Relaxed structures from a DFT study of the reaction N-SiH2Cl* + NH3 → N-SiH2(NH2)* + HCl (co-reactant's ligand exchange; following N-H* + SiH2Cl2 → N-SiH2Cl* + HCl; the grafted Si is bonded to one NH of the surface) on β-Si3N4(0001) with 6.0 NH2 and 6.0 NH per nm²

They can include metastable forms and reference structures, such as a clean host or a free molecule. Learned potentials proposed many of the starting structures, and made any amorphous part.

A slab (H48N70Si46), relaxed in r2SCAN+rVV10 with the first 60 atoms held:
164
Lattice="13.1581 0 0 -6.5791 11.3953 0 0 0 27.5" pbc="T T F"
H 10.907 0.976 6
H 6.859 1.361 6
H 1.971 1.461 6
H 4.328 4.775 6
H 0.28 5.159 6
H 8.55 5.26 6
H -2.251 8.573 6
H 6.859 8.958 6
H 1.971 9.058 6
H 4.546 1.866 6.36
H -0.657 2.727 6.36
H 9.268 3.005 6.359
H -2.033 5.664 6.36
H 5.922 6.525 6.36
H 2.69 6.803 6.359
H 4.546 9.463 6.36
H -0.657 10.323 6.36
H -3.89 10.602 6.359
N 8.772 0 7.197
Si 10.487 0.212 7.197
Si 7.731 1.378 7.197
Si 1.52 2.207 7.197
N -0.203 2.392 7.197
N 4.609 2.426 7.197
N 8.752 2.779 7.197
N 2.193 3.798 7.197
Si 3.908 4.011 7.197
Si 1.152 5.177 7.197
Si 8.099 6.006 7.197
N -1.97 6.225 7.197
N 6.376 6.19 7.197
N 2.173 6.577 7.197
N -4.386 7.597 7.197
Si -2.672 7.809 7.197
Si 7.731 8.975 7.197
Si 1.52 9.804 7.197
N -0.203 9.989 7.197
N 4.609 10.023 7.197
N -4.406 10.375 7.197
N 4.386 0 8.649
N 10.985 1.02 8.649
N 1.97 1.372 8.649
N 6.782 1.406 8.649
Si 5.059 1.591 8.649
Si -1.152 2.42 8.649
Si 9.251 3.586 8.649
N -2.193 3.798 8.649
N 4.406 4.818 8.649
N 0.203 5.205 8.649
N 8.549 5.171 8.649
Si -1.52 5.39 8.649
Si 5.427 6.218 8.649
Si 2.672 7.384 8.649
N 4.386 7.597 8.649
N -2.173 8.617 8.649
N 1.97 8.969 8.649
N 6.782 9.003 8.649
Si 5.059 9.188 8.649
Si -1.152 10.017 8.649
Si -3.908 11.183 8.649
N 8.772 0 10.133
Si 10.493 0.201 10.103
Si 7.738 1.391 10.103
Si 1.506 2.208 10.102
N -0.219 2.393 10.095
N 4.617 2.413 10.095
N 8.76 2.792 10.095
N 2.193 3.799 10.13
Si 3.915 3.999 10.102
Si 1.159 5.188 10.102
Si 8.086 6.006 10.102
N -1.961 6.212 10.095
N 6.361 6.189 10.094
N 2.183 6.59 10.094
N -4.387 7.597 10.13
Si -2.666 7.798 10.103
Si 7.737 8.987 10.102
Si 1.506 9.804 10.101
N -0.218 9.989 10.093
N 4.616 10.009 10.096
N -4.4 10.39 10.094
N 4.383 0 11.646
N 10.992 1.002 11.557
N 1.951 1.377 11.556
N 6.793 1.422 11.559
Si 5.073 1.585 11.556
Si -1.162 2.41 11.557
Si 9.249 3.604 11.556
N -2.19 3.801 11.648
N 4.415 4.798 11.558
N 0.218 5.221 11.558
N 8.533 5.176 11.556
Si -1.502 5.389 11.558
Si 5.42 6.205 11.557
Si 2.671 7.399 11.554
N 4.389 7.595 11.649
N -2.171 8.602 11.555
N 1.953 8.971 11.556
N 6.794 9.018 11.557
Si 5.075 9.183 11.557
Si -1.167 10.006 11.551
Si -3.915 11.199 11.555
N -0.156 2.425 12.938
N 4.563 2.445 12.943
N 8.762 2.723 12.936
N 6.426 6.219 12.938
N -2.01 6.258 12.939
N 2.19 6.516 12.94
N -0.156 10.023 12.923
N 4.557 10.049 12.938
N -4.408 10.325 12.939
Si 10.479 0.231 13.024
Si 7.726 1.366 13.018
Si 1.537 2.209 13.02
Si 3.901 4.02 13.02
Si 1.146 5.159 13.02
Si 8.122 6.01 13.02
Si -2.675 7.831 13.027
Si 7.724 8.961 13.019
Si 1.535 9.813 13.014
N 8.772 0.003 13.183
N 2.196 3.797 13.183
N -4.384 7.601 13.181
H 4.132 1.814 13.619
H 9.521 2.673 13.616
H -0.498 3.099 13.622
H -2.416 5.627 13.629
H 2.97 6.428 13.595
H 6.086 6.897 13.619
H 4.176 9.418 13.639
H -3.648 10.279 13.618
H -0.532 10.637 13.641
H 1.801 7.956 14.319
N 10.916 1.133 14.428
N 2.1 1.377 14.427
N 4.339 4.93 14.422
N 0.149 5.098 14.429
N 8.684 5.176 14.424
N -2.257 8.73 14.439
N 2.002 8.949 14.436
N 6.723 8.89 14.428
N 6.748 1.335 14.457
H 6.066 2.083 14.513
H 1.785 0.428 14.564
H 11.896 1.345 14.554
H 8.382 4.222 14.554
H 5.317 5.142 14.557
H -0.506 5.854 14.566
H 6.074 9.649 14.582
H -1.292 8.902 14.685
H 10.503 0.773 15.279
H 7.334 1.343 15.286
H 2.035 1.915 15.281
H 3.902 4.625 15.28
H 0.651 4.892 15.282
H 8.637 5.704 15.283
H -2.78 8.464 15.261
H 7.213 8.649 15.277
H -0.185 10.832 15.909
Si 1.816 9.536 16.033
H 2.798 10.642 16.233
N 0.198 10.024 16.386
H 2.126 8.457 17.006
H -0.119 9.998 17.343

A slab (H48N70Si46), relaxed in r2SCAN+rVV10 with the first 60 atoms held:
164
Lattice="13.1581 0 0 -6.5791 11.3953 0 0 0 27.5" pbc="T T F"
H 10.907 0.976 6
H 6.859 1.361 6
H 1.971 1.461 6
H 4.328 4.775 6
H 0.28 5.159 6
H 8.55 5.26 6
H -2.251 8.573 6
H 6.859 8.958 6
H 1.971 9.058 6
H 4.546 1.866 6.36
H -0.657 2.727 6.36
H 9.268 3.005 6.359
H -2.033 5.664 6.36
H 5.922 6.525 6.36
H 2.69 6.803 6.359
H 4.546 9.463 6.36
H -0.657 10.323 6.36
H -3.89 10.602 6.359
N 8.772 0 7.197
Si 10.487 0.212 7.197
Si 7.731 1.378 7.197
Si 1.52 2.207 7.197
N -0.203 2.392 7.197
N 4.609 2.426 7.197
N 8.752 2.779 7.197
N 2.193 3.798 7.197
Si 3.908 4.011 7.197
Si 1.152 5.177 7.197
Si 8.099 6.006 7.197
N -1.97 6.225 7.197
N 6.376 6.19 7.197
N 2.173 6.577 7.197
N -4.386 7.597 7.197
Si -2.672 7.809 7.197
Si 7.731 8.975 7.197
Si 1.52 9.804 7.197
N -0.203 9.989 7.197
N 4.609 10.023 7.197
N -4.406 10.375 7.197
N 4.386 0 8.649
N 10.985 1.02 8.649
N 1.97 1.372 8.649
N 6.782 1.406 8.649
Si 5.059 1.591 8.649
Si -1.152 2.42 8.649
Si 9.251 3.586 8.649
N -2.193 3.798 8.649
N 4.406 4.818 8.649
N 0.203 5.205 8.649
N 8.549 5.171 8.649
Si -1.52 5.39 8.649
Si 5.427 6.218 8.649
Si 2.672 7.384 8.649
N 4.386 7.597 8.649
N -2.173 8.617 8.649
N 1.97 8.969 8.649
N 6.782 9.003 8.649
Si 5.059 9.188 8.649
Si -1.152 10.017 8.649
Si -3.908 11.183 8.649
Si 10.491 0.201 10.102
Si 7.738 1.389 10.103
Si 1.506 2.208 10.102
N -0.219 2.393 10.095
N 4.617 2.413 10.095
N 8.76 2.792 10.095
N 2.193 3.799 10.131
Si 3.914 3.998 10.102
Si 1.159 5.189 10.102
Si 8.085 6.006 10.103
N -1.962 6.212 10.095
N 6.36 6.191 10.095
N 2.182 6.591 10.094
N -4.386 7.597 10.132
Si -2.665 7.798 10.103
Si 7.739 8.986 10.1
Si 1.505 9.802 10.105
N -0.22 9.988 10.094
N 4.617 10.01 10.094
N -4.4 10.389 10.095
N 2.193 11.393 10.13
N 4.383 0.002 11.645
N 10.992 1.002 11.555
N 1.951 1.376 11.557
N 6.796 1.42 11.556
Si 5.077 1.587 11.556
Si -1.163 2.409 11.557
Si 9.245 3.601 11.558
N -2.193 3.798 11.649
N 4.412 4.799 11.556
N 0.216 5.221 11.557
N 8.531 5.176 11.558
Si -1.505 5.385 11.557
Si 5.416 6.205 11.556
Si 2.667 7.4 11.554
N -2.171 8.601 11.557
N 1.945 8.97 11.565
N 6.795 9.015 11.556
Si 5.076 9.183 11.551
Si -1.166 10.008 11.554
Si -3.913 11.2 11.555
N 4.387 7.597 11.651
N -0.156 2.421 12.938
N 4.571 2.451 12.94
N 8.75 2.725 12.939
N 6.424 6.222 12.936
N -2.02 6.252 12.937
N 2.194 6.507 12.937
N -0.164 10.027 12.933
N 4.564 10.053 12.932
N -4.404 10.322 12.938
Si 10.475 0.233 13.02
Si 7.721 1.362 13.023
Si 1.538 2.207 13.022
Si 3.902 4.019 13.02
Si 1.145 5.154 13.018
Si 8.119 6.007 13.022
Si -2.68 7.826 13.022
Si 7.725 8.96 13.016
Si 1.526 9.816 13.029
N 8.773 -0.001 13.173
N 2.197 3.795 13.183
N -4.387 7.599 13.189
H 4.169 1.819 13.631
H 9.502 2.684 13.626
H -0.499 3.09 13.626
H -2.429 5.619 13.623
H 2.98 6.409 13.583
H 6.07 6.876 13.631
H 4.179 9.411 13.618
H -3.645 10.276 13.618
H -0.513 10.69 13.624
H 1.828 7.923 14.257
N 10.913 1.125 14.429
N 6.736 1.279 14.437
N 2.1 1.377 14.429
N 4.337 4.933 14.418
N 0.146 5.099 14.426
N 8.675 5.176 14.43
N -2.236 8.725 14.429
N 1.976 8.92 14.43
N 6.721 8.93 14.44
H 1.793 0.426 14.569
H 11.89 1.337 14.57
H 6.085 2.029 14.616
H 8.367 4.225 14.569
H 5.314 5.129 14.578
H -0.516 5.852 14.551
H -1.254 8.92 14.567
H 6.141 9.752 14.553
H 10.472 0.798 15.278
H 7.228 0.997 15.273
H 2.05 1.915 15.283
H 3.859 4.687 15.273
H 0.649 4.912 15.283
H 8.631 5.712 15.285
H -2.666 8.401 15.284
H 7.27 8.776 15.278
H 4.676 8.442 15.749
Si 2.435 9.295 16.026
H 2.482 10.786 16.124
N 3.897 8.48 16.393
H 1.474 8.839 17.07
H 4.193 8.327 17.343

A slab (H48N70Si46), relaxed in r2SCAN+rVV10 with the first 60 atoms held:
164
Lattice="13.1581 0 0 -6.5791 11.3953 0 0 0 27.5" pbc="T T F"
H 10.907 0.976 6
H 6.859 1.361 6
H 1.971 1.461 6
H 4.328 4.775 6
H 0.28 5.159 6
H 8.55 5.26 6
H -2.251 8.573 6
H 6.859 8.958 6
H 1.971 9.058 6
H 4.546 1.866 6.36
H -0.657 2.727 6.36
H 9.268 3.005 6.359
H -2.033 5.664 6.36
H 5.922 6.525 6.36
H 2.69 6.803 6.359
H 4.546 9.463 6.36
H -0.657 10.323 6.36
H -3.89 10.602 6.359
N 8.772 0 7.197
Si 10.487 0.212 7.197
Si 7.731 1.378 7.197
Si 1.52 2.207 7.197
N -0.203 2.392 7.197
N 4.609 2.426 7.197
N 8.752 2.779 7.197
N 2.193 3.798 7.197
Si 3.908 4.011 7.197
Si 1.152 5.177 7.197
Si 8.099 6.006 7.197
N -1.97 6.225 7.197
N 6.376 6.19 7.197
N 2.173 6.577 7.197
N -4.386 7.597 7.197
Si -2.672 7.809 7.197
Si 7.731 8.975 7.197
Si 1.52 9.804 7.197
N -0.203 9.989 7.197
N 4.609 10.023 7.197
N -4.406 10.375 7.197
N 4.386 0 8.649
N 10.985 1.02 8.649
N 1.97 1.372 8.649
N 6.782 1.406 8.649
Si 5.059 1.591 8.649
Si -1.152 2.42 8.649
Si 9.251 3.586 8.649
N -2.193 3.798 8.649
N 4.406 4.818 8.649
N 0.203 5.205 8.649
N 8.549 5.171 8.649
Si -1.52 5.39 8.649
Si 5.427 6.218 8.649
Si 2.672 7.384 8.649
N 4.386 7.597 8.649
N -2.173 8.617 8.649
N 1.97 8.969 8.649
N 6.782 9.003 8.649
Si 5.059 9.188 8.649
Si -1.152 10.017 8.649
Si -3.908 11.183 8.649
Si 10.492 0.201 10.102
Si 7.738 1.39 10.103
Si 1.505 2.208 10.102
N -0.219 2.392 10.095
N 4.618 2.414 10.095
N 8.76 2.792 10.094
N 2.192 3.799 10.132
Si 3.914 3.998 10.102
Si 1.158 5.189 10.102
Si 8.086 6.006 10.102
N -1.962 6.212 10.095
N 6.36 6.191 10.095
N 2.182 6.59 10.095
N -4.386 7.597 10.131
Si -2.665 7.797 10.102
Si 7.738 8.987 10.102
Si 1.505 9.803 10.104
N -0.22 9.987 10.094
N 4.616 10.01 10.095
N -4.399 10.389 10.095
N 2.193 11.393 10.132
N 4.384 0.003 11.646
N 10.988 1.003 11.555
N 1.952 1.377 11.556
N 6.798 1.419 11.556
Si 5.08 1.588 11.557
Si -1.164 2.408 11.557
Si 9.244 3.6 11.558
N 10.964 3.798 11.65
N 4.41 4.802 11.556
N 0.215 5.222 11.557
N 8.531 5.176 11.557
Si -1.506 5.385 11.556
Si 5.417 6.206 11.556
Si 2.669 7.4 11.555
N -2.17 8.601 11.556
N 1.945 8.969 11.563
N 6.796 9.016 11.557
Si 5.077 9.186 11.555
Si -1.167 10.008 11.553
Si -3.912 11.2 11.556
N 4.387 7.599 11.652
N -0.155 2.423 12.936
N 4.569 2.455 12.937
N 8.745 2.727 12.939
N 6.422 6.219 12.938
N -2.021 6.251 12.937
N 2.192 6.511 12.941
N -0.164 10.028 12.933
N 4.564 10.057 12.935
N -4.405 10.323 12.938
Si 10.473 0.235 13.022
Si 7.716 1.365 13.031
Si 1.539 2.208 13.02
Si 3.9 4.021 13.018
Si 1.144 5.155 13.018
Si 8.117 6.007 13.021
Si -2.683 7.825 13.018
Si 7.723 8.961 13.021
Si 1.527 9.816 13.021
N 8.771 -0.001 13.184
N 2.195 3.797 13.183
N -4.387 7.598 13.187
H 4.18 1.823 13.634
H 9.496 2.688 13.628
H -0.499 3.092 13.623
H -2.437 5.618 13.619
H 2.98 6.405 13.583
H 6.08 6.893 13.621
H 4.214 9.42 13.645
H -3.651 10.284 13.624
H -0.505 10.711 13.609
H 1.839 7.924 14.29
N 10.91 1.147 14.42
N 6.733 1.277 14.434
N 2.096 1.377 14.43
N 4.333 4.935 14.421
N 0.144 5.098 14.426
N 8.675 5.176 14.429
N -2.229 8.723 14.427
N 1.968 8.925 14.436
N 6.722 8.897 14.431
H -0.524 5.846 14.548
H -1.242 8.912 14.536
H 1.777 0.428 14.564
H 11.89 1.346 14.561
H 8.363 4.226 14.569
H 5.313 5.135 14.564
H 6.091 9.669 14.592
H 6.088 2.017 14.655
H 7.147 0.832 15.246
H 10.469 0.828 15.272
H 2.024 1.914 15.283
H 3.888 4.631 15.276
H 0.646 4.911 15.283
H 8.62 5.714 15.283
H -2.636 8.373 15.284
H 7.219 8.653 15.277
Si 2.322 9.401 16.028
H 3.605 10.146 16.182
N 1.145 10.51 16.647
H 0.179 10.215 16.676
H 2.446 8.136 16.809
H 1.371 11.008 17.497

A slab (H48N70Si46), relaxed in r2SCAN+rVV10 with the first 60 atoms held:
164
Lattice="13.1581 0 0 -6.5791 11.3953 0 0 0 27.5" pbc="T T F"
H 10.907 0.976 6
H 6.859 1.361 6
H 1.971 1.461 6
H 4.328 4.775 6
H 0.28 5.159 6
H 8.55 5.26 6
H -2.251 8.573 6
H 6.859 8.958 6
H 1.971 9.058 6
H 4.546 1.866 6.36
H -0.657 2.727 6.36
H 9.268 3.005 6.359
H -2.033 5.664 6.36
H 5.922 6.525 6.36
H 2.69 6.803 6.359
H 4.546 9.463 6.36
H -0.657 10.323 6.36
H -3.89 10.602 6.359
N 8.772 0 7.197
Si 10.487 0.212 7.197
Si 7.731 1.378 7.197
Si 1.52 2.207 7.197
N -0.203 2.392 7.197
N 4.609 2.426 7.197
N 8.752 2.779 7.197
N 2.193 3.798 7.197
Si 3.908 4.011 7.197
Si 1.152 5.177 7.197
Si 8.099 6.006 7.197
N -1.97 6.225 7.197
N 6.376 6.19 7.197
N 2.173 6.577 7.197
N -4.386 7.597 7.197
Si -2.672 7.809 7.197
Si 7.731 8.975 7.197
Si 1.52 9.804 7.197
N -0.203 9.989 7.197
N 4.609 10.023 7.197
N -4.406 10.375 7.197
N 4.386 0 8.649
N 10.985 1.02 8.649
N 1.97 1.372 8.649
N 6.782 1.406 8.649
Si 5.059 1.591 8.649
Si -1.152 2.42 8.649
Si 9.251 3.586 8.649
N -2.193 3.798 8.649
N 4.406 4.818 8.649
N 0.203 5.205 8.649
N 8.549 5.171 8.649
Si -1.52 5.39 8.649
Si 5.427 6.218 8.649
Si 2.672 7.384 8.649
N 4.386 7.597 8.649
N -2.173 8.617 8.649
N 1.97 8.969 8.649
N 6.782 9.003 8.649
Si 5.059 9.188 8.649
Si -1.152 10.017 8.649
Si -3.908 11.183 8.649
Si 10.492 0.201 10.102
Si 7.738 1.39 10.103
Si 1.505 2.208 10.102
N -0.219 2.392 10.095
N 4.618 2.414 10.095
N 8.76 2.792 10.094
N 2.192 3.799 10.132
Si 3.914 3.998 10.102
Si 1.158 5.189 10.102
Si 8.086 6.006 10.102
N -1.962 6.212 10.095
N 6.36 6.191 10.095
N 2.182 6.591 10.095
N -4.386 7.597 10.132
Si -2.665 7.798 10.102
Si 7.738 8.987 10.102
Si 1.505 9.803 10.104
N -0.219 9.987 10.094
N 4.617 10.01 10.095
N -4.399 10.389 10.095
N 2.193 11.393 10.132
N 4.384 0.003 11.646
N 10.988 1.003 11.555
N 1.952 1.377 11.556
N 6.798 1.419 11.556
Si 5.08 1.588 11.557
Si -1.164 2.408 11.557
Si 9.244 3.6 11.558
N 10.964 3.798 11.65
N 4.41 4.802 11.556
N 0.215 5.222 11.557
N 8.531 5.175 11.557
Si -1.507 5.385 11.557
Si 5.417 6.206 11.556
Si 2.669 7.4 11.555
N -2.169 8.601 11.556
N 1.945 8.969 11.563
N 6.796 9.016 11.557
Si 5.077 9.186 11.556
Si -1.166 10.009 11.553
Si -3.912 11.2 11.556
N 4.387 7.599 11.652
N -0.155 2.422 12.936
N 4.57 2.455 12.937
N 8.746 2.727 12.939
N -2.022 6.25 12.937
N 6.422 6.22 12.938
N 2.192 6.511 12.941
N -0.164 10.029 12.933
N 4.564 10.057 12.936
N -4.405 10.323 12.938
Si 10.473 0.235 13.022
Si 7.716 1.365 13.031
Si 1.539 2.207 13.02
Si 3.9 4.021 13.018
Si 1.144 5.155 13.018
Si 8.117 6.006 13.021
Si -2.683 7.824 13.018
Si 7.723 8.962 13.021
Si 1.528 9.817 13.021
N 8.771 -0.001 13.184
N 2.195 3.797 13.183
N -4.388 7.598 13.187
H 4.183 1.823 13.635
H 9.498 2.685 13.627
H -0.5 3.091 13.624
H -2.44 5.617 13.619
H 2.981 6.404 13.582
H 6.081 6.895 13.62
H 4.212 9.42 13.644
H -3.652 10.285 13.625
H -0.503 10.714 13.608
H 1.842 7.924 14.286
N 10.909 1.147 14.421
N 6.733 1.277 14.434
N 2.096 1.378 14.431
N 4.333 4.935 14.421
N 0.143 5.098 14.426
N 8.676 5.176 14.429
N -2.227 8.724 14.426
N 1.969 8.925 14.435
N 6.722 8.897 14.432
H -0.527 5.845 14.545
H -1.24 8.92 14.525
H 1.776 0.43 14.569
H 11.888 1.345 14.567
H 8.366 4.224 14.565
H 5.313 5.137 14.563
H 6.09 9.667 14.592
H 6.092 2.021 14.657
H 7.149 0.834 15.245
H 10.462 0.831 15.271
H 2.028 1.917 15.283
H 3.889 4.631 15.276
H 0.645 4.915 15.284
H 8.617 5.711 15.283
H -2.623 8.369 15.286
H 7.22 8.653 15.277
Si 2.319 9.397 16.029
H 3.605 10.135 16.188
N 1.146 10.511 16.645
H 0.178 10.22 16.671
H 2.436 8.129 16.808
H 1.372 11.007 17.495
